Relaxed crystal structures

Cs2BiInF6 (Fm-3m), relaxed in r2SCAN:
{"group": "Fm-3m", "cell": {"a": 9.701}, "sites": [["Cs", "8c", 0.25, 0.25, 0.25], ["In", "4a", 0, 0, 0], ["Bi", "4b", 0.5, 0.5, 0.5], ["F", "24e", 0.267, 0, 0]]}

Cs2TlSbF6 (Fm-3m), relaxed in r2SCAN:
{"group": "Fm-3m", "cell": {"a": 9.679}, "sites": [["Cs", "8c", 0.25, 0.25, 0.25], ["Tl", "4a", 0, 0, 0], ["Sb", "4b", 0.5, 0.5, 0.5], ["F", "24e", 0.2737, 0, 0]]}

Li2BiInF6 (C2221), relaxed in r2SCAN:
{"group": "C222_1", "cell": {"a": 4.867, "b": 25.201, "c": 4.732}, "sites": [["Bi", "4a", 0.7937, 0, 0], ["Li", "4b", 0, 0.6133, 0.25], ["Li", "4b", 0, 0.7226, 0.25], ["In", "4b", 0, 0.8399, 0.25], ["F", "8c", 0.7967, 0.0903, 0.9776], ["F", "8c", 0.3071, 0.1531, 0.0326], ["F", "8c", 0.8011, 0.2178, 0.9691]]}

Cs2BiInF6 (C2/m), relaxed in r2SCAN:
{"group": "C2/m", "cell": {"a": 26.322, "b": 4.285, "c": 8.561, "beta": 88.51}, "sites": [["Cs", "2a", 0, 0, 0], ["Cs", "2c", 0, 0, 0.5], ["Cs", "4i", 0.8212, 0, 0.4863], ["Bi", "4i", 0.2897, 0, 0.0434], ["In", "4i", 0.4047, 0, 0.7641], ["F", "4i", 0.2666, 0, 0.2946], ["F", "4i", 0.3249, 0, 0.7732], ["F", "4i", 0.4115, 0, -0.0019], ["F", "4i", 0.401, 0, 0.525], ["F", "4i", 0.483, 0, 0.7423], ["F", "4i", 0.9053, 0, 0.7519]]}

Rb2BiInF6 (C2/m), relaxed in r2SCAN:
{"group": "C2/m", "cell": {"a": 25.307, "b": 4.245, "c": 8.231, "beta": 91.14}, "sites": [["Rb", "2a", 0, 0, 0], ["Rb", "2c", 0, 0, 0.5], ["Rb", "4i", 0.8181, 0, 0.49], ["Bi", "4i", 0.2916, 0, 0.0489], ["In", "4i", 0.4059, 0, 0.7522], ["F", "4i", 0.2683, 0, 0.3078], ["F", "4i", 0.3232, 0, 0.7689], ["F", "4i", 0.4185, 0, -0.0052], ["F", "4i", 0.3943, 0, 0.5059], ["F", "4i", 0.4867, 0, 0.7251], ["F", "4i", 0.9075, 0, 0.7397]]}

Cs2BiGaF6 (C2/m), relaxed in r2SCAN:
{"group": "C2/m", "cell": {"a": 25.796, "b": 4.064, "c": 8.606, "beta": 87.69}, "sites": [["Cs", "2a", 0, 0, 0], ["Cs", "2c", 0, 0, 0.5], ["Cs", "4i", 0.8231, 0, 0.4982], ["Bi", "4i", 0.292, 0, 0.0431], ["Ga", "4i", 0.4067, 0, 0.7649], ["F", "4i", 0.2678, 0, 0.2936], ["F", "4i", 0.3327, 0, 0.7739], ["F", "4i", 0.4092, 0, 0.9767], ["F", "4i", 0.405, 0, 0.5482], ["F", "4i", 0.4793, 0, 0.7477], ["F", "4i", 0.9065, 0, 0.7572]]}

Cs2GaSbF6 (C2/m), no spin, relaxed in r2SCAN:
{"group": "C2/m", "cell": {"a": 25.857, "b": 4.041, "c": 8.417, "beta": 87.86}, "sites": [["Cs", "2a", 0, 0, 0], ["Cs", "2c", 0, 0, 0.5], ["Cs", "4i", 0.8243, 0, 0.4867], ["Sb", "4i", 0.2881, 0, 0.0446], ["Ga", "4i", 0.4045, 0, 0.7676], ["F", "4i", 0.2607, 0, 0.2803], ["F", "4i", 0.3306, 0, 0.7747], ["F", "4i", 0.4092, 0, 0.9828], ["F", "4i", 0.403, 0, 0.5449], ["F", "4i", 0.4772, 0, 0.7465], ["F", "4i", 0.9044, 0, 0.7572]]}

K2BiGaF6 (P2/m), relaxed in r2SCAN:
{"group": "P2/m", "cell": {"a": 6.357, "b": 12.955, "c": 4.682, "beta": 104.3}, "sites": [["K", "2l", 0.5, 0.2732, 0.5], ["K", "2n", 0.2085, 0.5, 0.7812], ["Ga", "2i", 0, 0.2861, 0], ["Bi", "2m", 0.1615, 0, 0.3013], ["F", "4o", 0.1294, 0.175, 0.273], ["F", "4o", 0.2516, 0.2861, 0.8683], ["F", "4o", 0.1405, 0.3891, 0.271]]}
